Relaxed structures: I-42m Zr3GeO8(101) on Pbcn CaNb2O6(100)

2 cells of Zr3GeO8(101) on 2 of CaNb2O6(100), with [010] along [001]; the film is strained by +3.9% and −1.0% in the plane and −1.1% along its normal. The learned potential PET-MAD placed the film on the substrate, for up to three pairs of terminations. DFT then relaxed up to 6 Å on each side of the interface, with the rest of the substrate held and the rest of the film rigid, and the same atoms of each slab alone.

The interface (12 Ca, 8 Ge, 24 Nb, 136 O and 24 Zr atoms), relaxed in r2SCAN+rVV10:
204
Lattice="5.2063 0 0 0 11.4731 0 0 0 53.76" pbc="T T F"
Ca 3.979 4.185 6.858
Ca 3.979 9.922 6.858
O 3.167 2.338 7.644
O 3.167 8.075 7.644
O 5.064 0.3 7.849
O 0.584 3.453 7.781
O 5.064 6.037 7.849
O 0.584 9.189 7.781
O 2.55 5.35 7.947
O 2.55 11.087 7.947
Nb 3.648 1.117 8.836
Nb 3.648 6.853 8.836
Nb 1.05 4.713 8.948
Nb 1.05 10.45 8.948
O 1.937 0.835 10.03
O 1.937 6.572 10.03
O 4.553 4.96 10.08
O 4.553 10.697 10.08
O 4.552 2.091 10.257
O 1.954 3.67 10.304
O 4.552 7.827 10.257
O 1.954 9.406 10.304
Nb 1.037 1.801 11.447
Nb 1.037 7.537 11.447
Nb 3.646 3.944 11.45
Nb 3.646 9.68 11.45
O 2.544 2.479 12.438
O 5.147 3.258 12.438
O 2.544 8.215 12.438
O 5.147 8.994 12.438
O 0.49 0.541 12.591
O 3.093 5.195 12.591
O 0.49 6.278 12.591
O 3.093 10.932 12.591
Ca 3.905 1.287 13.919
Ca 1.302 4.449 13.919
Ca 3.905 7.024 13.919
Ca 1.302 10.186 13.919
O 2.113 0.541 15.248
O 4.716 5.195 15.248
O 2.113 6.278 15.248
O 4.716 10.932 15.248
O 0.059 2.479 15.4
O 2.663 3.258 15.4
O 0.059 8.215 15.4
O 2.663 8.994 15.4
Nb 1.562 1.794 16.392
Nb 4.165 3.942 16.392
Nb 1.562 7.531 16.392
Nb 4.165 9.679 16.392
O 3.25 2.077 17.556
O 0.647 3.659 17.556
O 3.25 7.814 17.556
O 0.647 9.396 17.556
O 0.647 0.791 17.773
O 3.25 4.945 17.773
O 0.647 6.528 17.773
O 3.25 10.682 17.773
Nb 4.165 1.074 18.938
Nb 1.562 4.662 18.938
Nb 4.165 6.811 18.938
Nb 1.562 10.399 18.938
O 2.663 0.39 19.929
O 0.059 5.347 19.929
O 2.663 6.126 19.929
O 0.059 11.084 19.929
O 4.716 2.327 20.081
O 2.113 3.41 20.081
O 4.716 8.063 20.081
O 2.113 9.146 20.081
Ca 1.302 1.581 21.41
Ca 3.905 4.156 21.41
Ca 1.302 7.317 21.41
Ca 3.905 9.892 21.41
O 3.093 2.327 22.739
O 0.49 3.41 22.739
O 3.093 8.063 22.739
O 0.49 9.146 22.739
O 5.147 0.39 22.891
O 2.544 5.347 22.891
O 5.147 6.126 22.891
O 2.544 11.084 22.891
Nb 3.608 1.057 23.868
Nb 1.021 4.666 23.865
Nb 3.66 6.835 23.931
Nb 1.042 10.41 23.868
O 4.498 10.618 24.874
O 1.904 0.828 24.962
O 4.521 4.926 25.001
O 4.489 2.049 25.242
O 1.857 3.566 25.245
O 1.968 6.569 25.183
O 4.626 7.778 25.339
O 1.89 9.374 25.346
Nb 3.545 3.843 26.293
Nb 0.952 1.765 26.424
Nb 3.707 9.752 26.361
Nb 1.151 7.644 26.582
O 0.407 0.301 27.152
O 3.135 11.145 27.228
O 5.021 3.237 27.344
O 3.041 5.126 27.359
O 5.158 9.149 27.533
O 2.64 8.387 27.565
O 2.296 2.389 27.739
O 0.458 6.799 28.065
Ca 1.582 10.451 28.59
Ca 4.826 4.879 28.84
Zr 4.456 8.208 29.533
O 0.692 0.683 29.705
O 3.374 6.416 29.651
Zr 2.127 2.396 29.873
O 3.712 10.161 29.945
O 1.407 4.357 30.113
O 3.858 3.398 30.239
O 0.962 9.043 30.212
Ge 4.668 11.45 30.748
Ge 2.263 5.736 30.824
O 3.382 1.125 31.233
O 1.048 6.844 31.469
O 3.72 7.982 31.525
O 1.055 2.202 31.629
Zr 1.964 8.927 31.98
Zr 4.608 3.279 32.106
O 3.252 5.257 32.213
O 0.383 11.036 32.221
O 0.493 4.779 32.908
O 2.956 10.513 32.854
Zr 1.956 0.927 33.089
Zr 4.677 6.707 33.073
O 3.017 2.826 33.299
O 0.438 8.595 33.309
O 0.467 2.374 33.986
O 3.088 8.101 33.959
Zr 4.548 10.126 34.148
Zr 2.026 4.389 34.218
O 3.523 0.688 34.735
O 3.642 5.598 34.683
O 0.952 6.418 34.747
O 0.98 11.328 34.686
Ge 4.6 1.988 35.326
Ge 1.997 7.725 35.326
O 3.518 3.281 35.902
O 0.914 9.018 35.902
O 0.994 4.121 35.956
O 3.597 9.858 35.956
Zr 4.602 5.341 36.467
Zr 1.998 11.078 36.467
O 0.463 1.634 36.708
O 3.066 7.371 36.708
O 2.991 1.148 37.388
O 0.388 6.885 37.388
Zr 1.996 3.061 37.561
Zr 4.599 8.797 37.561
O 2.994 4.971 37.734
O 0.391 10.707 37.734
O 0.469 4.488 38.417
O 3.072 10.225 38.417
Zr 4.602 0.777 38.651
Zr 1.998 6.514 38.651
O 0.992 2.001 39.167
O 3.517 2.839 39.218
O 3.595 7.737 39.167
O 0.913 8.576 39.218
Ge 4.6 4.13 39.794
Ge 1.997 9.867 39.794
O 3.597 0.526 40.424
O 3.518 5.423 40.369
O 0.994 6.263 40.424
O 0.914 11.16 40.369
Zr 1.998 1.746 40.935
Zr 4.602 7.483 40.935
O 0.463 3.776 41.176
O 3.066 9.513 41.176
O 2.99 3.282 41.855
O 0.387 9.018 41.855
Zr 2.021 5.197 42.015
Zr 4.624 10.933 42.015
O 0.383 1.382 42.144
O 2.986 7.119 42.144
O 3.162 0.932 42.904
O 0.559 6.668 42.904
Zr 4.582 2.911 43.12
Zr 1.979 8.648 43.12
O 3.606 4.931 43.625
O 1.003 10.667 43.625
O 1.008 4.112 43.659
O 3.611 9.849 43.659
Ge 2.145 0.39 44.246
Ge 4.748 6.127 44.246
O 0.965 1.686 44.649
O 3.568 7.423 44.649
O 3.66 2.74 45.065
O 1.057 8.477 45.065
Zr 1.937 3.966 45.533
Zr 4.54 9.703 45.533
O 3.248 0.104 45.585
O 0.645 5.841 45.585
Zr 4.925 1.496 46.203
Zr 2.322 7.233 46.203
O 2.943 5.388 46.531
O 0.34 11.125 46.531
O 0.875 2.98 46.902
O 3.478 8.717 46.902

The strained slab of I-42m Zr3GeO8(101) alone (8 Ge, 64 O and 24 Zr atoms), relaxed in r2SCAN+rVV10:
96
Lattice="5.2063 0 0 0 11.4731 0 0 0 30.72" pbc="T T F"
O 0.632 0.887 6.655
O 3.235 6.624 6.656
Zr 1.998 2.418 7.169
O 1.327 4.348 7.197
Zr 4.601 8.155 7.169
O 3.931 10.085 7.194
O 3.777 3.397 7.32
O 1.175 9.132 7.321
Ge 4.791 0.041 7.794
Ge 2.188 5.778 7.795
O 3.437 1.127 8.396
O 0.834 6.864 8.399
O 1.047 2.236 8.848
O 3.651 7.973 8.848
Zr 4.534 3.381 9.111
Zr 1.931 9.116 9.113
O 3.164 5.354 9.263
O 0.56 11.09 9.263
O 0.447 4.831 10.05
O 3.05 10.568 10.049
Zr 2.017 0.961 10.287
Zr 4.621 6.697 10.288
O 3.051 2.89 10.424
O 0.447 8.627 10.426
O 0.539 2.419 11.209
O 3.141 8.156 11.208
Zr 1.965 4.391 11.354
Zr 4.567 10.128 11.354
O 3.612 5.601 11.842
O 1.009 11.337 11.841
O 3.541 0.728 11.922
O 0.938 6.464 11.922
Ge 4.61 2.025 12.507
Ge 2.007 7.761 12.507
O 3.528 3.318 13.082
O 1.005 4.158 13.136
O 0.925 9.055 13.082
O 3.608 9.894 13.136
Zr 4.612 5.378 13.648
Zr 2.009 11.114 13.648
O 0.474 1.671 13.889
O 3.077 7.408 13.889
O 3.002 1.185 14.568
O 0.399 6.922 14.568
Zr 2.006 3.098 14.742
Zr 4.609 8.834 14.742
O 3.005 5.007 14.914
O 0.402 10.744 14.914
O 0.479 4.525 15.597
O 3.083 10.262 15.597
Zr 4.612 0.814 15.832
Zr 2.009 6.55 15.832
O 1.003 2.038 16.347
O 3.606 7.774 16.347
O 3.527 2.876 16.398
O 0.924 8.613 16.398
Ge 4.61 4.167 16.975
Ge 2.007 9.903 16.975
O 3.528 5.46 17.55
O 0.925 11.197 17.55
O 3.608 0.563 17.604
O 1.005 6.3 17.604
Zr 2.009 1.783 18.116
Zr 4.612 7.52 18.116
O 0.474 3.813 18.357
O 3.077 9.55 18.357
O 3.001 3.319 19.035
O 0.398 9.055 19.035
Zr 2.031 5.233 19.195
Zr 4.634 10.97 19.195
O 0.393 1.419 19.324
O 2.997 7.155 19.324
O 3.172 0.968 20.084
O 0.569 6.705 20.084
Zr 4.593 2.948 20.3
Zr 1.99 8.684 20.3
O 1.019 4.149 20.839
O 3.617 4.967 20.806
O 3.622 9.885 20.839
O 1.014 10.704 20.806
Ge 2.155 0.427 21.426
Ge 4.758 6.163 21.426
O 0.975 1.723 21.829
O 3.578 7.459 21.829
O 3.67 2.777 22.245
O 1.067 8.514 22.245
Zr 1.947 4.003 22.713
Zr 4.55 9.739 22.713
O 3.259 0.141 22.765
O 0.656 5.877 22.765
Zr 4.936 1.533 23.384
Zr 2.333 7.27 23.384
O 2.954 5.425 23.712
O 0.351 11.162 23.712
O 0.885 3.017 24.083
O 3.488 8.754 24.083

The interface (12 Ca, 8 Ge, 24 Nb, 136 O and 24 Zr atoms), relaxed in r2SCAN+rVV10:
204
Lattice="5.2063 0 0 0 11.4731 0 0 0 53.76" pbc="T T F"
Ca 3.979 4.185 6.731
Ca 3.979 9.922 6.731
O 3.167 2.338 7.516
O 3.167 8.075 7.516
O 5.064 0.3 7.721
O 0.584 3.453 7.653
O 5.064 6.037 7.721
O 0.584 9.189 7.653
O 2.55 5.35 7.819
O 2.55 11.087 7.819
Nb 3.648 1.117 8.709
Nb 3.648 6.853 8.709
Nb 1.05 4.713 8.82
Nb 1.05 10.45 8.82
O 1.937 0.835 9.902
O 1.937 6.572 9.902
O 4.553 4.96 9.953
O 4.553 10.697 9.953
O 4.552 2.091 10.129
O 4.552 7.827 10.129
O 1.954 3.67 10.176
O 1.954 9.406 10.176
Nb 1.037 1.801 11.319
Nb 3.646 3.944 11.323
Nb 1.037 7.537 11.319
Nb 3.646 9.68 11.323
O 2.544 2.479 12.311
O 5.147 3.258 12.311
O 2.544 8.215 12.311
O 5.147 8.994 12.311
O 0.49 0.541 12.463
O 3.093 5.195 12.463
O 0.49 6.278 12.463
O 3.093 10.932 12.463
Ca 3.905 1.287 13.792
Ca 1.302 4.449 13.792
Ca 3.905 7.024 13.792
Ca 1.302 10.186 13.792
O 2.113 0.541 15.12
O 4.716 5.195 15.12
O 2.113 6.278 15.12
O 4.716 10.932 15.12
O 0.059 2.479 15.273
O 2.663 3.258 15.273
O 0.059 8.215 15.273
O 2.663 8.994 15.273
Nb 1.562 1.794 16.264
Nb 4.165 3.942 16.264
Nb 1.562 7.531 16.264
Nb 4.165 9.679 16.264
O 3.25 2.077 17.428
O 0.647 3.659 17.428
O 3.25 7.814 17.428
O 0.647 9.396 17.428
O 0.647 0.791 17.646
O 3.25 4.945 17.646
O 0.647 6.528 17.646
O 3.25 10.682 17.646
Nb 4.165 1.074 18.81
Nb 1.562 4.662 18.81
Nb 4.165 6.811 18.81
Nb 1.562 10.399 18.81
O 2.663 0.39 19.801
O 0.059 5.347 19.801
O 2.663 6.126 19.801
O 0.059 11.084 19.801
O 4.716 2.327 19.953
O 2.113 3.41 19.953
O 4.716 8.063 19.953
O 2.113 9.146 19.953
Ca 1.302 1.581 21.282
Ca 3.905 4.156 21.282
Ca 1.302 7.317 21.282
Ca 3.905 9.892 21.282
O 3.093 2.327 22.611
O 0.49 3.41 22.611
O 3.093 8.063 22.611
O 0.49 9.146 22.611
O 5.147 0.39 22.763
O 2.544 5.347 22.763
O 5.147 6.126 22.763
O 2.544 11.084 22.763
Nb 1.013 10.394 23.749
Nb 3.639 1.055 23.751
Nb 1.056 4.66 23.756
Nb 3.631 6.806 23.767
O 4.572 4.91 24.85
O 4.516 10.655 24.833
O 1.977 0.787 24.972
O 1.89 6.495 24.961
O 2.006 3.576 25.138
O 4.558 7.763 25.129
O 1.907 9.346 25.089
O 4.606 1.98 25.209
Nb 3.59 9.62 26.215
Nb 1.114 1.87 26.321
Nb 3.743 3.897 26.263
Nb 1.058 7.581 26.393
O 0.177 3.466 27.119
O 2.663 8.086 27.123
O 0.072 9.174 27.075
O 3.274 5.256 27.283
O 3.184 10.895 27.394
O 2.674 2.494 27.464
O 0.786 0.757 27.728
O 0.421 6.621 27.89
Ca 1.603 4.633 28.531
Ca 4.938 10.515 28.814
Zr 2.191 1.343 29.423
O 3.669 8.738 29.556
O 0.999 2.842 29.74
Zr 4.716 7.075 29.79
O 3.44 11.219 30.268
O 0.722 5.393 30.376
O 3.409 5.597 30.437
O 0.968 11.408 30.506
O 3.666 2.138 30.676
O 1.174 7.838 30.75
Zr 2.427 9.56 31.044
Zr 4.823 3.817 31.107
Zr 4.651 0.516 31.902
O 3.635 7.919 31.918
Zr 2.034 6.13 31.957
O 0.673 2.289 32.135
O 3.071 4.03 32.529
O 0.711 9.741 32.584
O 0.52 4.798 32.718
O 3.292 10.482 32.662
Ge 2.027 2.754 33.201
Ge 4.754 8.525 33.194
O 3.156 1.424 33.547
O 0.63 7.178 33.621
O 0.406 0.49 33.821
O 3.023 6.255 33.81
Zr 2.019 10.837 34.298
Zr 4.618 5.134 34.375
O 3.695 8.726 34.608
O 1.093 2.989 34.676
O 3.676 3.546 35.225
O 1.073 9.282 35.225
Zr 4.671 1.633 35.398
Zr 2.068 7.37 35.398
O 1.069 5.46 35.57
O 3.673 11.197 35.57
O 0.992 0.206 36.253
O 3.595 5.942 36.253
Zr 2.065 3.917 36.488
Zr 4.668 9.654 36.488
O 0.468 2.693 37.003
O 3.071 8.43 37.003
O 3.15 1.855 37.054
O 0.547 7.591 37.054
Ge 2.067 0.564 37.631
Ge 4.67 6.301 37.631
O 0.546 5.007 38.206
O 3.149 10.744 38.206
O 3.07 4.168 38.26
O 0.466 9.904 38.26
Zr 4.668 2.948 38.772
Zr 2.065 8.684 38.772
O 0.997 0.918 39.013
O 3.6 6.654 39.013
O 3.676 1.404 39.692
O 1.073 7.14 39.692
Zr 2.068 5.228 39.866
Zr 4.671 10.964 39.866
O 1.069 3.318 40.038
O 3.673 9.055 40.038
O 3.595 3.8 40.721
O 0.992 9.537 40.721
Zr 2.065 1.775 40.956
Zr 4.668 7.512 40.956
O 0.468 0.551 41.471
O 0.547 5.449 41.522
O 3.071 6.288 41.471
O 3.15 11.186 41.522
Ge 4.686 4.144 42.1
Ge 2.083 9.881 42.1
O 0.504 2.82 42.631
O 3.108 8.557 42.631
O 3.023 2.021 42.796
O 0.42 7.758 42.796
Zr 4.597 0.776 43.168
Zr 1.994 6.513 43.168
O 3.648 4.564 43.485
O 1.045 10.3 43.485
O 1.067 4.972 44.095
O 3.67 10.708 44.095
Zr 2.104 3.185 44.419
Zr 4.707 8.921 44.419
O 0.954 1.212 44.549
O 3.557 6.949 44.549
O 3.588 1.411 45.458
Zr 4.578 5.204 45.491
O 0.985 7.148 45.458
Zr 1.975 10.941 45.491
O 3.066 4.07 45.876
O 0.463 9.806 45.876
O 0.451 3.378 45.958
O 3.054 9.115 45.958
Ge 5.194 1.685 46.11
Ge 2.591 7.422 46.11
O 1.035 0.676 47.029
O 3.639 6.413 47.029

The strained slab of I-42m Zr3GeO8(101) alone (8 Ge, 64 O and 24 Zr atoms), relaxed in r2SCAN+rVV10:
96
Lattice="5.2063 0 0 0 11.4731 0 0 0 30.72" pbc="T T F"
O 0.866 2.83 6.569
O 3.469 8.567 6.57
Zr 2.071 1.48 7.316
O 0.815 5.515 7.324
Zr 4.675 7.217 7.316
O 3.418 11.252 7.325
O 3.544 5.591 7.776
O 0.941 11.328 7.776
Zr 5.042 3.901 8.039
Zr 2.438 9.637 8.04
O 3.814 2.13 8.121
O 1.212 7.865 8.122
O 1.152 2.288 9.035
O 3.756 8.024 9.035
Zr 4.668 0.393 9.085
Zr 2.066 6.129 9.086
O 3.279 4.08 9.815
O 0.634 4.786 9.754
O 0.678 9.815 9.815
O 3.239 10.522 9.755
Ge 2.203 2.817 10.413
Ge 4.807 8.553 10.413
O 3.199 1.41 10.821
O 0.596 7.147 10.821
O 0.46 0.596 10.932
O 3.063 6.333 10.932
Zr 4.633 5.122 11.439
Zr 2.03 10.859 11.439
O 1.067 3.041 11.743
O 3.671 8.777 11.743
O 3.686 3.546 12.365
O 1.083 9.283 12.365
Zr 4.681 1.634 12.538
Zr 2.078 7.37 12.538
O 1.08 5.46 12.71
O 3.683 11.197 12.71
O 1.002 0.206 13.393
O 3.605 5.943 13.393
Zr 2.075 3.918 13.628
Zr 4.679 9.654 13.628
O 0.479 2.694 14.143
O 3.082 8.43 14.143
O 3.161 1.855 14.194
O 0.558 7.592 14.194
Ge 2.077 0.565 14.771
Ge 4.681 6.301 14.771
O 0.556 5.008 15.346
O 3.16 10.745 15.346
O 3.08 4.168 15.4
O 0.477 9.905 15.4
Zr 4.679 2.948 15.912
Zr 2.076 8.685 15.912
O 1.008 0.918 16.153
O 3.611 6.655 16.153
O 3.686 1.404 16.832
O 1.083 7.141 16.832
Zr 2.078 5.228 17.006
Zr 4.681 10.965 17.006
O 1.08 3.319 17.178
O 3.683 9.055 17.178
O 3.605 3.801 17.861
O 1.002 9.537 17.861
Zr 2.075 1.776 18.096
Zr 4.679 7.512 18.096
O 0.479 0.552 18.611
O 3.082 6.288 18.611
O 0.558 5.45 18.662
O 3.161 11.186 18.662
Ge 4.696 4.145 19.24
Ge 2.093 9.881 19.24
O 0.515 2.821 19.771
O 3.118 8.557 19.771
O 3.033 2.022 19.936
O 0.43 7.758 19.936
Zr 4.608 0.777 20.308
Zr 2.004 6.513 20.308
O 3.659 4.564 20.625
O 1.055 10.3 20.625
O 1.077 4.972 21.235
O 3.681 10.709 21.235
Zr 2.114 3.185 21.558
Zr 4.717 8.922 21.558
O 0.964 1.213 21.689
O 3.567 6.949 21.689
O 3.598 1.412 22.598
Zr 4.588 5.205 22.631
O 0.995 7.149 22.598
Zr 1.985 10.941 22.631
O 3.076 4.07 23.016
O 0.473 9.807 23.016
O 0.461 3.379 23.097
O 3.064 9.115 23.097
Ge 5.204 1.686 23.25
Ge 2.601 7.422 23.25
O 1.046 0.677 24.169
O 3.649 6.413 24.169

The interface (12 Ca, 8 Ge, 24 Nb, 136 O and 24 Zr atoms), relaxed in r2SCAN+rVV10:
204
Lattice="5.2063 0 0 0 11.4731 0 0 0 53.76" pbc="T T F"
Ca 3.979 4.185 6.754
Ca 3.979 9.922 6.754
O 3.167 2.338 7.539
O 3.167 8.075 7.539
O 5.064 0.3 7.745
O 0.584 3.453 7.677
O 5.064 6.037 7.745
O 0.584 9.189 7.677
O 2.55 5.35 7.842
O 2.55 11.087 7.842
Nb 3.648 1.117 8.732
Nb 3.648 6.853 8.732
Nb 1.05 4.713 8.844
Nb 1.05 10.45 8.844
O 1.937 0.835 9.926
O 1.937 6.572 9.926
O 4.553 4.96 9.976
O 4.553 10.697 9.976
O 4.552 2.091 10.152
O 1.954 3.67 10.199
O 4.552 7.827 10.152
O 1.954 9.406 10.199
Nb 1.037 1.801 11.342
Nb 3.646 3.944 11.346
Nb 1.037 7.537 11.342
Nb 3.646 9.68 11.346
O 2.544 2.479 12.334
O 5.147 3.258 12.334
O 2.544 8.215 12.334
O 5.147 8.994 12.334
O 0.49 0.541 12.486
O 3.093 5.195 12.486
O 0.49 6.278 12.486
O 3.093 10.932 12.486
Ca 3.905 1.287 13.815
Ca 1.302 4.449 13.815
Ca 3.905 7.024 13.815
Ca 1.302 10.186 13.815
O 2.113 0.541 15.144
O 4.716 5.195 15.144
O 2.113 6.278 15.144
O 4.716 10.932 15.144
O 0.059 2.479 15.296
O 2.663 3.258 15.296
O 0.059 8.215 15.296
O 2.663 8.994 15.296
Nb 1.562 1.794 16.287
Nb 4.165 3.942 16.287
Nb 1.562 7.531 16.287
Nb 4.165 9.679 16.287
O 3.25 2.077 17.451
O 0.647 3.659 17.451
O 3.25 7.814 17.451
O 0.647 9.396 17.451
O 0.647 0.791 17.669
O 3.25 4.945 17.669
O 0.647 6.528 17.669
O 3.25 10.682 17.669
Nb 4.165 1.074 18.833
Nb 1.562 4.662 18.833
Nb 4.165 6.811 18.833
Nb 1.562 10.399 18.833
O 2.663 0.39 19.825
O 0.059 5.347 19.825
O 2.663 6.126 19.825
O 0.059 11.084 19.825
O 4.716 2.327 19.977
O 2.113 3.41 19.977
O 4.716 8.063 19.977
O 2.113 9.146 19.977
Ca 1.302 1.581 21.305
Ca 3.905 4.156 21.305
Ca 1.302 7.317 21.305
Ca 3.905 9.892 21.305
O 3.093 2.327 22.634
O 0.49 3.41 22.634
O 3.093 8.063 22.634
O 0.49 9.146 22.634
O 5.147 0.39 22.786
O 2.544 5.347 22.786
O 5.147 6.126 22.786
O 2.544 11.084 22.786
Nb 3.664 1.091 23.806
Nb 1.054 4.645 23.786
Nb 3.629 6.779 23.762
Nb 1.039 10.399 23.753
O 4.571 4.921 24.882
O 4.55 10.656 24.856
O 1.95 0.791 25.037
O 1.906 6.461 25.025
O 1.979 3.607 25.143
O 1.893 9.316 25.119
O 4.64 2.014 25.206
O 4.545 7.667 25.175
Nb 3.607 9.58 26.152
Nb 3.741 3.943 26.312
Nb 1.176 1.887 26.441
Nb 1.011 7.421 26.47
O 5.154 8.979 27.077
O 2.765 2.462 27.185
O 0.176 3.466 27.205
O 3.194 10.894 27.248
O 2.49 8.212 27.331
O 3.157 5.232 27.394
O 0.379 6.479 27.945
O 0.862 0.969 28.129
Ca 1.285 10.183 28.187
Ca 1.528 4.546 28.716
O 2.718 2.85 29.743
O 0.516 8.584 29.703
Zr 4.564 6.951 29.964
Zr 1.612 1.154 30.13
O 5.062 5.011 30.143
O 2.423 10.779 30.081
O 2.635 5.437 30.788
O 0.118 11.204 30.953
Zr 3.963 3.58 31.085
Zr 1.573 9.329 31.206
O 3.276 8.078 31.324
O 0.467 2.362 31.435
O 0.493 7.101 31.733
O 3.01 1.387 31.785
Ge 4.151 0.092 32.205
Ge 1.593 5.769 32.178
O 3.048 10.288 32.811
O 3.042 3.779 32.874
O 0.469 4.569 32.868
O 0.483 9.464 32.918
Zr 1.431 2.518 33.345
Zr 4.071 8.229 33.313
O 2.649 6.299 33.516
O 5.178 0.543 33.595
O 2.445 1.01 34.329
O 5.082 6.747 34.31
Zr 4.094 4.836 34.469
Zr 1.472 10.562 34.492
O 5.06 2.906 34.625
O 2.486 8.627 34.613
O 2.542 3.405 35.314
O 5.145 9.142 35.314
Zr 4.071 1.38 35.548
Zr 1.468 7.117 35.548
O 0.462 0.156 36.064
O 0.383 5.054 36.115
O 3.065 5.893 36.064
O 2.986 10.791 36.115
Ge 1.466 3.763 36.691
Ge 4.069 9.5 36.691
O 3.067 1.631 37.32
O 0.384 2.47 37.266
O 0.464 7.367 37.32
O 2.987 8.207 37.266
Zr 1.468 0.41 37.832
Zr 4.071 6.147 37.832
O 2.536 4.117 38.073
O 5.139 9.854 38.073
O 5.064 4.603 38.753
O 2.461 10.34 38.753
Zr 4.069 2.691 38.926
Zr 1.465 8.427 38.926
O 5.067 0.781 39.098
O 2.464 6.517 39.098
O 2.542 1.263 39.782
O 5.145 7 39.782
Zr 1.468 4.974 40.016
Zr 4.071 10.711 40.016
O 3.065 3.751 40.532
O 0.462 9.487 40.532
O 0.383 2.912 40.582
O 2.986 8.649 40.582
Ge 1.466 1.621 41.159
Ge 4.069 7.358 41.159
O 0.384 0.328 41.734
O 2.987 6.065 41.734
O 0.464 5.225 41.788
O 3.067 10.962 41.788
Zr 4.031 4 42.299
Zr 1.428 9.737 42.299
O 2.588 2.019 42.463
O 5.191 7.755 42.463
O 5.104 2.491 43.239
O 2.501 8.228 43.239
Zr 4.077 0.563 43.359
Zr 1.474 6.3 43.359
O 2.505 4.436 43.601
O 5.108 10.173 43.601
O 0.03 4.949 44.39
O 2.633 10.686 44.39
Zr 1.395 2.982 44.54
Zr 3.998 8.718 44.54
O 3.105 1.825 44.808
O 0.502 7.562 44.808
O 0.306 0.733 45.264
O 2.909 6.47 45.264
Ge 4.266 5.388 45.863
Ge 1.663 11.125 45.863
O 0.646 3.001 46.346
O 3.249 8.737 46.346
Zr 4.08 2.023 46.473
O 3.407 3.953 46.458
Zr 1.477 7.759 46.473
O 0.804 9.69 46.458
O 2.715 0.492 47.009
O 0.112 6.229 47.009

The strained slab of I-42m Zr3GeO8(101) alone (8 Ge, 64 O and 24 Zr atoms), relaxed in r2SCAN+rVV10:
96
Lattice="5.2063 0 0 0 11.4731 0 0 0 30.72" pbc="T T F"
O 2.967 2.611 6.654
O 0.364 8.347 6.654
O 5.019 5.027 7.023
O 2.416 10.763 7.023
Zr 1.793 1.133 7.336
Zr 4.396 6.869 7.336
Zr 4.015 3.606 8.018
O 2.714 5.466 7.964
Zr 1.412 9.343 8.018
O 0.111 11.203 7.964
O 0.525 2.368 8.486
O 3.128 8.104 8.486
O 3.02 1.312 8.908
O 0.417 7.048 8.908
Ge 4.215 0.024 9.3
Ge 1.612 5.76 9.301
O 3.081 3.743 9.892
O 0.474 4.556 9.917
O 0.478 9.48 9.892
O 3.077 10.293 9.917
Zr 1.453 2.538 10.422
Zr 4.056 8.275 10.422
O 0.023 0.557 10.648
O 2.626 6.293 10.648
O 2.457 1.013 11.407
O 5.06 6.75 11.407
Zr 4.095 4.825 11.532
Zr 1.492 10.562 11.532
O 5.073 2.907 11.696
O 2.47 8.644 11.696
O 2.545 3.403 12.377
O 5.148 9.139 12.377
Zr 4.074 1.378 12.612
Zr 1.471 7.114 12.612
O 0.465 0.154 13.127
O 3.068 5.891 13.127
O 0.386 5.052 13.178
O 2.989 10.788 13.178
Ge 1.47 3.761 13.755
Ge 4.073 9.498 13.755
O 0.387 2.468 14.33
O 2.99 8.205 14.33
O 3.07 1.628 14.384
O 0.467 7.365 14.384
Zr 1.471 0.408 14.896
Zr 4.074 6.145 14.896
O 2.539 4.115 15.137
O 5.143 9.851 15.137
O 5.067 4.601 15.816
O 2.464 10.338 15.816
Zr 4.072 2.689 15.989
Zr 1.469 8.425 15.989
O 5.07 0.779 16.162
O 2.467 6.515 16.162
O 2.545 1.261 16.845
O 5.148 6.998 16.845
Zr 1.471 4.972 17.079
Zr 4.074 10.709 17.079
O 0.386 2.91 17.646
O 3.068 3.749 17.595
O 2.989 8.646 17.646
O 0.465 9.485 17.595
Ge 1.47 1.619 18.222
Ge 4.073 7.356 18.222
O 0.387 0.326 18.797
O 2.99 6.063 18.797
O 0.467 5.223 18.852
O 3.07 10.96 18.852
Zr 4.034 3.998 19.362
Zr 1.431 9.735 19.362
O 2.592 2.017 19.527
O 5.195 7.753 19.527
O 5.107 2.489 20.302
O 2.504 8.226 20.302
Zr 4.081 0.561 20.423
Zr 1.478 6.297 20.423
O 2.508 4.434 20.665
O 5.111 10.171 20.665
O 0.033 4.947 21.453
O 2.636 10.684 21.453
Zr 1.398 2.979 21.604
Zr 4.001 8.716 21.604
O 3.108 1.823 21.872
O 0.505 7.56 21.872
O 0.31 0.731 22.328
O 2.913 6.468 22.328
Ge 4.269 5.386 22.926
Ge 1.666 11.123 22.926
O 0.649 2.999 23.409
O 3.253 8.735 23.409
Zr 4.084 2.021 23.537
O 3.41 3.951 23.521
Zr 1.481 7.757 23.537
O 0.807 9.688 23.521
O 2.718 0.49 24.073
O 0.115 6.227 24.073
